Relaxed point defects in La2MgPtO6 (P21/c)

Each is one defect in a periodic cell, named by the atoms that it adds and removes. Nearby atoms may have rearranged, and its site needn't be the most stable one. Unless it was free, the lattice is the bulk crystal's, which may come from another functional.

Pt in place of one O atom (La16Mg8O47Pt9, charge +4), loosely relaxed in r2SCAN:
80
Lattice="-11.1775 0 0.0022 -5.5886 5.6421 -7.9158 -5.5886 -5.6421 -7.9158" pbc="T T T"
Mg -16.759 -0.036 -15.768
La -19.559 -0.318 -13.874
La -14.027 -0.281 -13.904
O -11.567 0.079 -13.882
O -17.137 0.037 -13.757
O -15.623 -1.672 -12.187
O -9.978 -1.642 -12.223
O -15.056 1.123 -12.152
O -9.467 1.14 -12.244
Pt -11.073 -0.021 -11.958
Mg -14.018 -2.805 -11.828
Pt -16.72 -0.046 -11.81
O -12.67 -1.269 -11.701
O -12.118 1.759 -11.747
O -18.366 -1.213 -11.563
O -17.877 1.598 -11.484
La -13.369 0.513 -10.298
La -17.087 -2.734 -10.027
O -8.727 -3.004 -9.895
La -11.074 -2.754 -9.909
O -10.792 -0.2 -9.944
La -8.372 0.267 -9.945
O -14.361 2.739 -9.93
O -8.824 2.785 -9.923
La -16.776 3.035 -9.89
La -11.148 3.199 -9.894
O -16.502 -0.095 -9.753
O -14.612 -2.581 -9.702
Pt -14.988 -0.792 -8.686
O -12.286 1.643 -8.36
O -7.228 -1.256 -8.284
O -6.829 1.729 -8.295
O -12.392 -4.144 -8.185
O -6.754 -3.982 -8.177
O -12.874 4.355 -8.173
O -7.253 4.467 -8.181
O -13.056 -1.091 -8.063
Pt -8.405 -2.834 -7.9
Mg -11.15 0.001 -7.929
Pt -13.973 2.691 -7.947
Pt -8.425 2.832 -7.938
Mg -16.745 5.605 -7.91
Pt -13.901 -2.898 -7.813
Mg -5.968 0.142 -7.778
O -9.524 1.165 -7.661
O -9.559 -4.46 -7.564
O -10.087 -1.707 -7.617
O -15.184 0.953 -7.616
O -15.597 3.867 -7.574
O -10.041 3.998 -7.621
O -15.089 -4.498 -7.544
La -11.1 2.604 -5.968
O -13.525 2.711 -5.977
O -8.057 2.866 -5.952
La -11.076 -3.109 -5.87
La -5.569 -3.092 -5.947
O -13.415 -2.725 -5.896
O -7.959 -2.668 -5.949
La -8.572 -0.198 -5.891
O -11.498 0.128 -5.927
O -6.175 0.148 -5.873
La -5.673 2.68 -5.877
La -13.867 -0.069 -5.657
O -4.427 -1.543 -4.391
O -10.008 -1.614 -4.26
O -4.135 1.29 -4.291
O -9.585 1.189 -4.162
Mg -13.943 -2.836 -3.976
Mg -8.385 -2.722 -4.007
Mg -2.837 2.793 -4.003
Pt -11.179 -0.021 -3.932
Pt -5.661 0.032 -3.937
O -12.484 1.494 -3.696
O -12.788 -1.198 -3.611
O -7.209 -1.182 -3.54
O -6.868 1.61 -3.467
O -10.783 -0.093 -1.962
O -5.172 -0.018 -1.967
La -8.373 0.149 -1.947
La -2.76 0.138 -1.911

Pt in place of one O atom (La16Mg8O47Pt9, charge -2), loosely relaxed in r2SCAN:
80
Lattice="-11.1775 0 0.0022 -5.5886 5.6421 -7.9158 -5.5886 -5.6421 -7.9158" pbc="T T T"
Pt -11.858 -0.338 -14.284
La -19.662 -0.314 -13.795
La -14.429 -0.321 -13.766
O -17.263 0.195 -13.813
O -10.045 -1.692 -12.184
O -15.749 -1.647 -12.181
O -9.596 1.187 -12.23
O -15.234 1.235 -12.147
Mg -14.001 -2.824 -11.852
Pt -11.207 -0.03 -11.879
Pt -16.854 0.057 -11.828
O -12.836 -1.195 -11.451
O -18.492 -1.09 -11.477
O -12.349 1.615 -11.514
O -17.949 1.686 -11.447
La -16.869 -2.408 -9.99
O -14.487 -2.96 -9.877
O -8.803 -2.987 -9.892
La -11.163 -2.518 -9.907
O -16.326 -0.018 -9.885
La -13.894 0.285 -9.886
O -14.386 2.732 -9.872
O -8.871 2.858 -9.904
La -11.222 3.021 -9.861
O -10.667 -0.116 -9.759
La -8.433 0.386 -9.755
La -16.797 3.124 -9.763
Mg -16.491 -5.2 -8.424
O -6.776 4.881 -8.423
O -12.343 -3.965 -8.289
O -6.567 -3.699 -8.277
O -12.861 -1.179 -8.316
O -12.304 1.601 -8.255
O -7.296 -1.116 -8.245
O -6.757 1.717 -8.186
O -12.809 4.453 -8.241
Mg -11.219 -5.617 -7.9
Pt -13.97 -2.8 -7.925
Pt -8.365 -2.831 -7.929
Mg -11.239 -0.153 -7.855
Mg -5.605 0.035 -7.926
Pt -13.925 2.806 -7.896
Pt -8.432 2.916 -7.899
O -9.467 -4.521 -7.648
O -10.127 -1.901 -7.62
O -15.591 -1.626 -7.573
O -15.122 1.199 -7.592
O -15.507 3.974 -7.559
O -10.128 4.006 -7.555
O -15.026 -4.426 -7.496
O -9.686 0.794 -7.323
O -7.911 -2.727 -5.955
La -11.03 2.367 -6.036
La -5.538 -3.063 -5.924
La -11.215 -2.998 -5.886
O -13.552 -2.676 -5.939
La -8.38 -0.259 -5.942
La -14.124 -0.234 -5.945
O -11.831 -0.059 -5.894
O -5.956 0.07 -5.934
La -5.605 2.538 -5.927
O -13.455 2.882 -5.92
O -8.042 2.888 -5.895
O -9.971 -1.619 -4.398
O -9.562 1.178 -4.374
O -4.41 -1.616 -4.316
O -3.969 1.175 -4.282
Mg -8.387 -2.824 -3.966
Pt -11.142 -0.029 -3.998
Pt -5.564 -0.013 -3.956
Mg -2.795 -2.804 -3.941
Mg -13.95 2.786 -3.949
O -7.133 -1.242 -3.621
O -12.314 1.582 -3.55
O -6.728 1.627 -3.631
O -12.721 -1.217 -3.526
O -10.356 -0.134 -2.19
O -5.191 -0.122 -1.98
La -8.102 0.256 -2.022
La -2.76 0.167 -1.92

Pt in place of one O atom (La16Mg8O47Pt9, charge -4), loosely relaxed in r2SCAN:
80
Lattice="-11.1775 0 0.0022 -5.5886 5.6421 -7.9158 -5.5886 -5.6421 -7.9158" pbc="T T T"
La -19.538 -0.348 -13.921
O -11.676 -0.172 -13.863
O -17.15 0.1 -13.877
La -14.025 -0.455 -13.827
O -9.061 1.251 -12.687
O -15.688 -1.699 -12.184
O -9.986 -1.663 -12.184
O -15.076 1.122 -12.229
Mg -8.395 -2.821 -11.86
Pt -16.737 0.015 -11.91
Mg -13.954 2.813 -11.876
Pt -11.252 -0.106 -11.848
Mg -14.052 -2.919 -11.647
O -18.386 -1.155 -11.609
O -17.728 1.755 -11.611
O -12.393 1.572 -11.481
O -13.079 -1.486 -10.877
O -9.136 2.486 -10.406
La -8.483 0.366 -10.165
O -16.316 -0.069 -9.96
O -8.787 -2.948 -9.888
La -16.925 -2.503 -9.863
O -10.77 -0.077 -9.874
O -14.437 2.855 -9.89
La -16.814 3.137 -9.918
La -11.292 -2.566 -9.841
La -13.892 0.228 -9.836
La -11.184 3.007 -9.848
O -14.722 -3.219 -9.744
O -6.872 1.801 -8.453
O -7.376 -1.045 -8.36
O -12.221 -4.056 -8.274
O -7.238 4.537 -8.322
O -6.73 -3.966 -8.237
O -12.824 -1.161 -8.192
Mg -5.814 0.32 -8.183
O -12.38 1.619 -8.195
O -12.784 4.433 -8.211
Pt -8.458 2.928 -7.993
Pt -13.99 -2.829 -7.869
Pt -8.353 -2.794 -7.921
Mg -11.148 -0.008 -7.923
Pt -13.994 2.811 -7.923
O -9.42 -4.491 -7.58
O -9.989 -1.65 -7.577
O -15.197 1.232 -7.629
O -9.592 1.255 -7.574
O -15.615 3.977 -7.612
O -15.094 -4.533 -7.524
O -10.073 4.038 -7.528
Pt -15.889 -1.415 -7.049
La -11.037 -3.123 -5.978
O -13.236 -2.416 -6.022
La -8.447 -0.233 -6.012
O -6.053 0.108 -5.999
La -11.068 2.58 -5.964
O -7.924 -2.663 -5.947
La -13.817 -0.003 -5.881
O -11.463 0.138 -5.927
O -13.508 2.728 -5.948
La -5.598 2.671 -5.875
La -5.513 -3.484 -5.638
O -7.716 3.019 -5.482
O -4.369 -1.55 -4.465
O -9.968 -1.604 -4.327
O -9.531 1.143 -4.341
O -4.005 1.207 -4.282
Mg -13.866 -2.737 -4.171
Pt -5.582 -0.03 -3.973
Pt -11.132 0.006 -3.95
O -7.143 -1.249 -3.594
O -12.773 -1.131 -3.572
O -12.34 1.609 -3.626
O -6.795 1.492 -3.398
O -5.076 -0.208 -2.026
O -10.723 -0.112 -1.987
La -2.738 0.257 -1.954
La -8.306 0.159 -1.911
Mg -11.178 0.013 -0.014
Mg -5.539 0.002 -0.027

Pt in place of one O atom (La16Mg8O47Pt9, charge +3, atomic moments summing to 0.9 μB), loosely relaxed in r2SCAN:
80
Lattice="-11.1775 0 0.0022 -5.5886 5.6421 -7.9158 -5.5886 -5.6421 -7.9158" pbc="T T T"
La -19.572 -0.324 -13.859
La -14.022 -0.258 -13.883
O -11.595 0.053 -13.877
O -17.17 0.04 -13.794
O -15.649 -1.657 -12.151
O -9.985 -1.629 -12.227
O -15.087 1.143 -12.187
O -9.493 1.167 -12.24
Pt -11.099 -0.008 -11.946
Mg -14.032 -2.803 -11.824
Pt -16.742 -0.004 -11.832
O -12.692 -1.258 -11.667
O -12.177 1.723 -11.71
O -18.392 -1.182 -11.571
O -17.899 1.637 -11.547
La -13.436 0.43 -10.164
La -17.121 -2.705 -10.047
La -8.375 0.295 -9.951
O -8.736 -2.983 -9.894
La -11.133 -2.68 -9.861
O -10.755 -0.102 -9.949
O -14.353 2.708 -9.92
O -8.837 2.79 -9.914
La -16.757 3.01 -9.905
La -11.178 3.143 -9.892
O -16.421 0.161 -9.844
O -14.665 -2.695 -9.67
Pt -15.137 -0.954 -8.678
O -12.359 -4.17 -8.278
O -12.632 -1.337 -8.316
O -7.212 -1.23 -8.326
O -12.303 1.62 -8.3
O -6.834 1.754 -8.284
O -6.732 -4.001 -8.218
O -12.906 4.338 -8.167
O -7.272 4.486 -8.179
Pt -8.361 -2.83 -7.907
Mg -11.13 -0.031 -7.918
Pt -13.996 2.671 -7.933
Pt -8.435 2.851 -7.927
Mg -16.748 5.606 -7.91
Mg -11.161 5.61 -7.872
Pt -13.876 -2.871 -7.788
Mg -5.967 0.165 -7.782
O -9.532 -4.448 -7.565
O -9.969 -1.667 -7.578
O -15.185 0.867 -7.59
O -9.532 1.183 -7.634
O -15.611 3.862 -7.567
O -10.06 3.996 -7.603
O -15.123 -4.426 -7.425
O -7.92 -2.678 -5.951
La -11.113 2.601 -5.963
O -13.542 2.715 -5.963
La -11.08 -3.085 -5.913
La -5.545 -3.101 -5.947
O -13.398 -2.621 -5.884
La -8.569 -0.212 -5.88
O -11.502 0.119 -5.917
O -6.199 0.172 -5.868
La -5.681 2.68 -5.861
O -8.062 2.897 -5.94
La -13.875 -0.084 -5.716
O -4.439 -1.552 -4.394
O -10.009 -1.632 -4.266
O -4.114 1.251 -4.307
O -9.58 1.186 -4.173
Mg -13.953 -2.807 -3.974
Mg -8.37 -2.767 -3.998
Mg -2.865 2.784 -3.994
Pt -11.175 -0.028 -3.924
Pt -5.663 0.023 -3.937
O -12.478 1.498 -3.703
O -12.791 -1.186 -3.59
O -7.223 -1.183 -3.534
O -6.853 1.622 -3.476
O -10.743 -0.125 -1.955
O -5.161 -0.095 -1.978
La -2.773 0.144 -1.919
La -8.347 0.181 -1.943

Pt in place of one O atom (La16Mg8O47Pt9, charge +1, atomic moments summing to 0.9 μB), loosely relaxed in r2SCAN:
80
Lattice="-11.1775 0 0.0022 -5.5886 5.6421 -7.9158 -5.5886 -5.6421 -7.9158" pbc="T T T"
La -14.142 -0.231 -13.841
O -17.066 0.119 -13.817
O -11.759 0.154 -13.847
La -19.367 -0.201 -13.296
O -15.578 -1.629 -12.202
O -10.014 -1.599 -12.183
O -15.189 1.213 -12.177
O -9.68 1.3 -12.219
Mg -13.95 -2.784 -11.906
Pt -11.222 0.029 -11.892
Mg -13.991 2.802 -11.893
Pt -16.724 -0.023 -11.815
O -12.798 -1.167 -11.516
O -18.006 1.522 -11.497
O -12.388 1.621 -11.53
O -18.302 -1.256 -11.386
O -14.342 -2.995 -9.914
O -8.883 -2.929 -9.901
La -16.727 -2.642 -9.869
La -11.266 -2.504 -9.913
O -16.276 -0.127 -9.864
O -10.734 -0.009 -9.929
La -13.903 0.294 -9.866
O -8.855 2.663 -9.901
O -14.427 2.813 -9.875
La -11.18 3.006 -9.939
La -16.833 3.05 -9.924
La -8.348 0.213 -9.768
O -7.364 4.414 -8.359
O -6.786 -3.999 -8.295
O -12.836 -1.01 -8.269
O -6.787 1.654 -8.256
O -12.175 -3.84 -8.21
O -7.219 -1.195 -8.21
O -12.34 1.794 -8.222
O -13.027 4.656 -8.224
Mg -11.221 -5.605 -7.951
Pt -13.91 -2.865 -7.921
Pt -8.397 -2.833 -7.948
Mg -16.731 -0.005 -7.917
Mg -11.205 0.054 -7.929
Pt -8.438 2.807 -7.93
Pt -13.996 2.915 -7.894
Mg -5.932 5.55 -7.913
Pt -14.748 -5.163 -7.701
O -9.524 -4.474 -7.631
O -15.591 -1.727 -7.572
O -9.984 -1.608 -7.623
O -15.108 1.243 -7.568
O -9.555 1.169 -7.568
O -10.083 3.969 -7.609
O -15.655 4.065 -7.601
La -11.09 -3.015 -5.985
O -8.001 -2.74 -5.972
La -13.996 -0.272 -5.997
La -8.415 -0.252 -6.014
O -6.007 0.105 -5.969
O -7.935 2.968 -5.978
La -5.62 -2.989 -5.906
O -13.45 -2.725 -5.942
O -11.631 0.101 -5.94
La -11.139 2.564 -5.935
La -5.531 2.593 -5.916
O -13.512 3.002 -5.914
O -9.569 1.196 -4.352
O -9.955 -1.565 -4.305
O -4.371 -1.591 -4.348
O -3.966 1.189 -4.338
Mg -13.968 -2.806 -3.963
Pt -11.188 0.007 -3.967
Pt -5.551 -0.004 -4.015
Mg -2.795 2.768 -3.93
O -7.094 -1.291 -3.778
O -6.727 1.63 -3.709
O -12.758 -1.209 -3.602
O -12.351 1.611 -3.596
La -8.334 0.162 -2.396
La -2.821 0.244 -2.054
O -5.184 -0.171 -2.027
O -10.766 -0.112 -1.993

Pt in place of one O atom (La16Mg8O47Pt9, charge -1, atomic moments summing to 1 μB), loosely relaxed in r2SCAN:
80
Lattice="-11.1775 0 0.0022 -5.5886 5.6421 -7.9158 -5.5886 -5.6421 -7.9158" pbc="T T T"
Pt -11.888 -0.366 -14.168
La -19.657 -0.277 -13.821
La -14.463 -0.284 -13.798
O -17.241 0.147 -13.828
O -10.027 -1.675 -12.159
O -15.715 -1.649 -12.181
O -9.575 1.183 -12.23
O -15.238 1.252 -12.16
Mg -13.963 -2.813 -11.865
Pt -16.832 0.04 -11.839
Pt -11.182 -0.017 -11.829
O -18.448 -1.126 -11.503
O -12.337 1.625 -11.488
O -17.941 1.669 -11.488
O -12.798 -1.195 -11.396
La -16.828 -2.465 -9.966
O -14.458 -2.944 -9.888
O -8.823 -2.95 -9.887
La -11.185 -2.513 -9.882
O -16.321 -0.029 -9.892
La -13.891 0.274 -9.874
O -14.404 2.73 -9.886
O -8.842 2.779 -9.887
La -11.206 3.019 -9.864
La -8.396 0.311 -9.828
La -16.787 3.06 -9.832
O -10.642 -0.108 -9.735
O -6.664 -3.845 -8.37
O -12.347 -3.968 -8.281
O -12.831 -1.176 -8.267
O -7.256 -1.152 -8.257
O -12.82 4.459 -8.264
O -6.991 4.714 -8.262
O -12.331 1.627 -8.246
O -6.736 1.684 -8.214
Mg -11.227 -5.626 -7.931
Pt -13.97 -2.804 -7.929
Pt -8.364 -2.821 -7.927
Mg -11.194 -0.062 -7.859
Mg -5.597 0.011 -7.92
Pt -13.953 2.823 -7.916
Pt -8.384 2.866 -7.886
O -9.546 -4.454 -7.631
O -15.069 -4.427 -7.551
O -15.598 -1.641 -7.578
O -15.119 1.193 -7.579
O -15.549 4.004 -7.604
O -10.088 3.988 -7.56
O -10.025 -1.746 -7.53
O -9.629 1.051 -7.421
O -7.895 -2.72 -5.957
La -8.41 -0.242 -5.956
La -11.123 2.457 -5.977
La -5.536 -3.071 -5.929
La -11.19 -3.005 -5.916
O -13.543 -2.697 -5.945
La -14.081 -0.255 -5.944
O -11.756 0.02 -5.921
O -6 0.068 -5.927
La -5.527 2.508 -5.918
O -13.517 2.913 -5.935
O -7.957 2.901 -5.898
O -9.981 -1.611 -4.385
O -9.561 1.184 -4.366
O -4.421 -1.635 -4.321
O -3.946 1.151 -4.28
Mg -8.372 -2.82 -3.97
Pt -11.154 -0.015 -4.004
Pt -5.565 -0.019 -3.953
Mg -2.797 -2.811 -3.943
Mg -13.963 2.807 -3.945
O -12.748 -1.197 -3.552
O -7.161 -1.211 -3.622
O -12.32 1.61 -3.598
O -6.718 1.621 -3.603
O -10.491 -0.148 -2.152
O -5.146 -0.135 -1.986
La -2.748 0.233 -1.95
La -8.177 0.258 -2.03
Mg -10.973 0.269 -0.411

Pt in place of one O atom (La16Mg8O47Pt9, charge -5, atomic moments summing to 0.9 μB), loosely relaxed in r2SCAN:
80
Lattice="-11.1775 0 0.0022 -5.5886 5.6421 -7.9158 -5.5886 -5.6421 -7.9158" pbc="T T T"
Mg -16.676 -0.012 -15.766
La -19.566 -0.357 -13.915
O -11.636 -0.143 -13.863
O -17.204 0.127 -13.856
La -13.969 -0.481 -13.749
O -9.029 1.251 -12.66
O -15.695 -1.717 -12.162
O -9.986 -1.66 -12.166
O -15.068 1.125 -12.209
Pt -11.239 -0.089 -11.853
Pt -16.737 0.016 -11.914
Mg -8.404 -2.835 -11.839
Mg -14.043 -2.942 -11.639
O -18.393 -1.158 -11.632
O -17.707 1.773 -11.64
O -12.383 1.584 -11.509
O -13.108 -1.459 -10.92
O -9.179 2.551 -10.429
La -8.524 0.403 -10.233
O -16.287 -0.078 -9.981
O -8.837 -3.001 -9.878
La -16.92 -2.514 -9.87
O -10.801 -0.07 -9.866
O -14.405 2.853 -9.89
La -16.786 3.158 -9.949
La -11.315 -2.559 -9.831
La -13.885 0.236 -9.834
La -11.205 3.035 -9.839
O -14.712 -3.222 -9.739
O -6.98 1.778 -8.694
O -7.415 -1.072 -8.49
O -6.739 -3.976 -8.25
Mg -5.895 0.347 -8.277
O -7.22 4.511 -8.308
O -12.196 -4.063 -8.245
O -12.822 -1.167 -8.201
O -12.377 1.62 -8.169
O -12.765 4.424 -8.158
Pt -8.464 2.915 -7.977
Mg -16.772 -5.627 -7.929
Pt -14 -2.821 -7.862
Pt -8.358 -2.8 -7.926
Mg -11.145 -0.009 -7.909
Pt -13.994 2.81 -7.919
O -15.217 1.247 -7.67
O -9.986 -1.647 -7.575
O -9.608 1.257 -7.557
O -15.623 3.965 -7.621
O -15.099 -4.524 -7.507
O -9.388 -4.49 -7.467
O -10 4.05 -7.312
Pt -15.916 -1.378 -7.137
O -6.112 0.145 -6.314
La -11.044 -3.108 -5.975
O -7.886 -2.629 -5.956
O -13.246 -2.412 -6.024
La -8.401 -0.215 -6.032
La -13.856 -0.021 -5.879
O -11.492 0.107 -5.92
La -11.088 2.552 -5.923
La -5.558 2.62 -5.863
O -13.543 2.717 -5.94
La -5.474 -3.441 -5.641
O -7.665 2.952 -5.465
O -4.341 -1.516 -4.547
O -9.976 -1.62 -4.308
O -9.521 1.13 -4.35
O -4.008 1.227 -4.3
Mg -13.866 -2.711 -4.175
Mg -8.353 -2.818 -3.972
Pt -5.583 -0.023 -3.957
Pt -11.126 0.004 -3.948
O -7.156 -1.252 -3.568
O -12.77 -1.125 -3.572
O -12.326 1.617 -3.647
O -6.81 1.487 -3.312
O -10.701 -0.101 -1.984
La -8.272 0.163 -1.887
La -2.771 0.215 -1.929
O -4.983 -0.306 -1.799

Pt in place of one La atom (La15Mg8O48Pt9, charge +1), loosely relaxed in r2SCAN:
80
Lattice="-11.1775 0 0.0022 -5.5886 5.6421 -7.9158 -5.5886 -5.6421 -7.9158" pbc="T T T"
La -19.615 -0.248 -13.853
La -14.031 -0.184 -13.853
O -17.273 0.106 -13.813
O -11.656 0.056 -13.796
O -15.228 1.262 -12.421
O -15.578 -1.616 -12.32
O -9.523 1.097 -12.216
O -10.126 -1.655 -12.109
Pt -16.68 -0.007 -11.87
Mg -13.959 2.73 -11.877
Mg -19.548 2.78 -11.873
Mg -13.999 -2.718 -11.795
Pt -11.237 0.065 -11.786
O -12.163 1.829 -11.671
O -18.29 -1.228 -11.471
O -17.9 1.59 -11.474
O -13.008 -0.782 -11.16
O -15.954 -0.225 -9.953
O -14.49 -3.041 -9.876
O -8.845 -2.948 -9.9
La -16.822 -2.641 -9.895
La -11.207 -2.539 -9.878
O -10.657 -0.053 -9.865
La -8.325 0.222 -9.914
O -14.464 2.356 -9.929
O -8.805 2.711 -9.862
La -16.849 3.077 -9.923
La -11.186 3.07 -9.944
Pt -13.963 0.34 -9.464
O -12.475 1.461 -8.48
O -13.008 -1.158 -8.388
O -12.376 -3.985 -8.279
O -6.793 -4.021 -8.262
O -7.204 -1.189 -8.308
O -6.712 1.633 -8.273
O -12.814 4.401 -8.316
O -7.192 4.431 -8.291
Pt -13.958 2.768 -7.984
Mg -11.194 -5.639 -7.917
Pt -14.024 -2.837 -7.931
Pt -8.391 -2.814 -7.937
Mg -16.74 -0.047 -7.939
Mg -11.161 0.009 -7.926
Pt -8.356 2.824 -7.89
Mg -5.586 5.629 -7.911
O -14.961 1.031 -7.785
O -9.555 -4.436 -7.594
O -10.024 -1.638 -7.588
O -15.559 3.947 -7.594
O -9.976 4.003 -7.569
O -15.122 -4.49 -7.534
O -15.633 -1.689 -7.531
O -9.573 1.241 -7.498
O -13.534 -2.704 -5.954
O -7.932 -2.69 -5.973
O -11.671 0.078 -5.957
O -6.002 0.179 -5.95
O -13.52 2.937 -6.003
La -11.12 -3.05 -5.93
La -5.555 -3.09 -5.925
La -14.033 -0.301 -5.866
La -8.412 -0.24 -5.909
La -11.099 2.594 -5.893
La -5.582 2.635 -5.917
O -7.894 2.986 -5.895
O -9.999 -1.625 -4.269
O -4.438 -1.612 -4.269
O -9.574 1.196 -4.319
O -3.968 1.18 -4.336
Pt -11.178 -0.005 -3.971
Pt -5.595 0.036 -3.967
Mg -2.802 2.82 -3.961
O -12.793 -1.195 -3.625
O -7.24 -1.137 -3.631
O -12.353 1.608 -3.638
O -6.731 1.723 -3.625
O -10.71 -0.105 -2.003
O -5.151 -0.1 -1.997
La -2.761 0.231 -1.983
La -8.321 0.273 -2.006

Pt in place of one La atom (La15Mg8O48Pt9, charge -1), loosely relaxed in r2SCAN:
80
Lattice="-11.1775 0 0.0022 -5.5886 5.6421 -7.9158 -5.5886 -5.6421 -7.9158" pbc="T T T"
Mg -11.186 0.006 -15.809
La -19.575 -0.276 -13.862
O -17.199 0.095 -13.892
La -14.071 -0.18 -13.774
O -11.699 0.149 -13.808
O -9.965 -1.636 -12.324
O -9.555 1.192 -12.309
O -15.29 1.283 -12.336
O -15.631 -1.618 -12.207
Pt -16.801 0.024 -11.904
Pt -11.104 -0.036 -11.877
Mg -13.977 -2.806 -11.809
Mg -14.01 2.725 -11.786
O -18.396 -1.193 -11.6
O -17.949 1.662 -11.606
O -12.766 -1.161 -11.377
O -12.419 1.477 -11.351
O -10.407 -0.259 -9.955
O -14.472 -3.094 -9.89
O -8.786 -2.955 -9.875
La -11.156 -2.657 -9.892
La -16.766 -2.492 -9.896
O -16.639 -0.04 -9.916
La -8.147 0.259 -9.882
O -8.834 2.72 -9.872
La -16.793 3.008 -9.901
O -14.489 3.089 -9.872
La -11.211 3.101 -9.874
Pt -13.053 0.184 -9.824
O -12.518 1.523 -8.353
O -12.345 -3.987 -8.274
O -6.721 -3.97 -8.259
O -12.834 -1.177 -8.312
O -12.753 4.407 -8.287
O -7.219 -1.197 -8.167
O -6.768 1.689 -8.191
O -7.219 4.45 -8.249
Pt -13.983 -2.822 -7.955
Pt -8.359 -2.842 -7.891
Mg -16.69 0.031 -7.943
Mg -11.075 -0.03 -7.945
Pt -14.008 2.834 -7.933
Pt -8.395 2.843 -7.886
O -9.511 -4.48 -7.593
O -15.604 -1.656 -7.603
O -10.035 3.983 -7.584
O -15.112 -4.456 -7.541
O -9.985 -1.677 -7.534
O -9.567 1.226 -7.521
O -15.547 4.08 -7.497
O -15.259 1.33 -7.445
La -5.507 -3.034 -5.98
O -13.533 -2.612 -5.986
La -14.001 -0.146 -6.02
O -11.62 0.101 -5.958
O -13.459 2.802 -5.972
La -11.163 -3.035 -5.935
O -7.899 -2.773 -5.906
La -8.405 -0.292 -5.917
O -6.032 0.072 -5.923
La -11.082 2.582 -5.894
La -5.579 2.578 -5.949
O -7.96 3 -5.903
O -4.451 -1.652 -4.283
O -9.994 -1.605 -4.338
O -9.543 1.167 -4.321
O -3.953 1.173 -4.299
Mg -13.984 -2.794 -3.985
Pt -11.172 0 -3.972
Pt -5.564 -0.005 -3.959
Mg -13.946 2.8 -3.974
O -12.783 -1.179 -3.626
O -7.151 -1.223 -3.614
O -12.303 1.64 -3.6
O -6.71 1.65 -3.639
O -10.778 -0.137 -1.99
O -5.086 -0.098 -1.991
La -8.396 0.123 -1.991
La -2.677 0.241 -1.985
Mg -5.576 0.012 -0.016

Pt in place of one La atom (La15Mg8O48Pt9, charge -2, atomic moments summing to 0.9 μB), loosely relaxed in r2SCAN:
80
Lattice="-11.1775 0 0.0022 -5.5886 5.6421 -7.9158 -5.5886 -5.6421 -7.9158" pbc="T T T"
Mg -11.195 -0.005 -15.812
La -19.591 -0.285 -13.866
O -17.208 0.094 -13.886
O -11.699 0.128 -13.825
La -14.059 -0.192 -13.748
O -9.963 -1.666 -12.321
O -9.512 1.204 -12.335
O -15.289 1.279 -12.332
O -15.649 -1.63 -12.2
Pt -16.805 0.023 -11.898
Pt -11.093 -0.037 -11.895
Mg -13.98 -2.805 -11.803
Mg -14.006 2.728 -11.79
O -18.403 -1.193 -11.588
O -17.932 1.675 -11.594
O -12.808 -1.142 -11.389
O -12.393 1.518 -11.423
O -10.399 -0.246 -9.959
O -14.468 -3.097 -9.889
O -8.811 -2.965 -9.879
La -11.188 -2.612 -9.893
La -16.754 -2.489 -9.886
O -16.634 -0.041 -9.911
La -8.149 0.272 -9.887
O -8.848 2.71 -9.903
La -16.789 3.018 -9.889
O -14.486 3.095 -9.87
La -11.215 3.086 -9.895
Pt -13.059 0.232 -9.823
O -12.322 -3.983 -8.267
O -6.717 -3.967 -8.266
O -12.818 -1.145 -8.314
O -12.476 1.571 -8.331
O -12.765 4.42 -8.275
O -7.224 4.46 -8.262
O -7.228 -1.191 -8.173
O -6.763 1.691 -8.191
Mg -11.077 -0.025 -7.952
Pt -13.974 -2.825 -7.941
Pt -8.364 -2.846 -7.897
Mg -16.695 0.03 -7.937
Pt -14.007 2.838 -7.926
Pt -8.399 2.843 -7.889
O -9.5 -4.496 -7.582
O -15.611 -1.658 -7.594
O -10.045 3.974 -7.581
O -15.132 -4.509 -7.537
O -9.994 -1.683 -7.538
O -9.558 1.205 -7.514
O -15.575 4.051 -7.5
O -15.255 1.324 -7.442
La -5.496 -3.066 -5.984
O -13.514 -2.603 -5.97
La -13.994 -0.158 -6.038
O -11.616 0.096 -5.96
O -13.451 2.797 -5.966
La -11.166 -3.047 -5.941
O -7.896 -2.774 -5.911
La -8.41 -0.302 -5.916
O -6.044 0.08 -5.92
La -11.078 2.57 -5.903
La -5.588 2.575 -5.937
O -7.958 3.016 -5.879
O -4.463 -1.659 -4.292
O -9.997 -1.61 -4.341
O -9.537 1.164 -4.325
O -3.937 1.15 -4.307
Mg -13.978 -2.788 -3.989
Pt -11.17 -0.002 -3.97
Pt -5.564 -0.004 -3.957
Mg -13.946 2.793 -3.97
O -12.786 -1.175 -3.611
O -7.169 -1.199 -3.613
O -12.298 1.642 -3.591
O -6.701 1.658 -3.634
O -10.776 -0.136 -1.983
O -5.084 -0.116 -1.991
La -8.397 0.135 -1.973
La -2.688 0.244 -1.983
Mg -5.572 0.006 -0.013
